Relaxed crystal structures

Pd2As (P-62m), no spin, relaxed in r2SCAN+rVV10:
{"group": "P-62m", "cell": {"a": 6.657, "c": 3.616}, "sites": [["Pd", "3g", 0.6058, 0, 0.5], ["Pd", "3f", 0.2654, 0, 0], ["As", "2c", "1/3", "2/3", 0], ["As", "1b", 0, 0, 0.5]]}

K2Zn3As3 (P-62m), relaxed in r2SCAN+rVV10:
{"group": "P-62m", "cell": {"a": 7.12, "c": 5.264}, "sites": [["K", "2d", "1/3", "2/3", 0.5], ["Zn", "3f", 0.3232, 0, 0], ["As", "3f", 0.6597, 0, 0]]}

BaPtAs (P-6m2), no spin, relaxed in r2SCAN+rVV10:
{"group": "P-6m2", "cell": {"a": 4.314, "c": 4.774}, "sites": [["Ba", "1a", 0, 0, 0], ["Pt", "1d", "1/3", "2/3", 0.5], ["As", "1f", "2/3", "1/3", 0.5]]}

MnRuAs (P-62m), relaxed in r2SCAN+rVV10:
{"group": "P-62m", "cell": {"a": 6.5, "c": 3.595}, "sites": [["Mn", "3g", 0.5968, 0, 0.5], ["Ru", "3f", 0.2572, 0, 0], ["As", "2c", "1/3", "2/3", 0], ["As", "1b", 0, 0, 0.5]]}

MnCoAs (P-62m), relaxed in r2SCAN+rVV10:
{"group": "P-62m", "cell": {"a": 6.074, "c": 3.656}, "sites": [["Mn", "3g", 0.576, 0, 0.5], ["Co", "3f", 0.2463, 0, 0], ["As", "2c", "1/3", "2/3", 0], ["As", "1b", 0, 0, 0.5]]}

MnIrAs (P-62m), relaxed in r2SCAN+rVV10:
{"group": "P-62m", "cell": {"a": 6.43, "c": 3.802}, "sites": [["Mn", "3g", 0.5844, 0, 0.5], ["Ir", "3f", 0.2526, 0, 0], ["As", "2c", "1/3", "2/3", 0], ["As", "1b", 0, 0, 0.5]]}

Cs3CuZn2As3 (P-62m), no spin, relaxed in r2SCAN+rVV10:
{"group": "P-62m", "cell": {"a": 7.204, "c": 5.877}, "sites": [["Cs", "3g", 0.6734, 0, 0.5], ["Zn", "2c", "1/3", "2/3", 0], ["Cu", "1a", 0, 0, 0], ["As", "3f", 0.327, 0, 0]]}

Na3CuZn2As3 (P-62m), relaxed in r2SCAN+rVV10:
{"group": "P-62m", "cell": {"a": 7.08, "c": 4.404}, "sites": [["Na", "3g", 0.681, 0, 0.5], ["Zn", "2c", "1/3", "2/3", 0], ["Cu", "1a", 0, 0, 0], ["As", "3f", 0.3278, 0, 0]]}

K3CuZn2As3 (P-62m), relaxed in r2SCAN:
{"group": "P-62m", "cell": {"a": 7.176, "c": 5.225}, "sites": [["K", "3g", 0.6749, 0, 0.5], ["Zn", "2c", "1/3", "2/3", 0], ["Cu", "1a", 0, 0, 0], ["As", "3f", 0.3272, 0, 0]]}
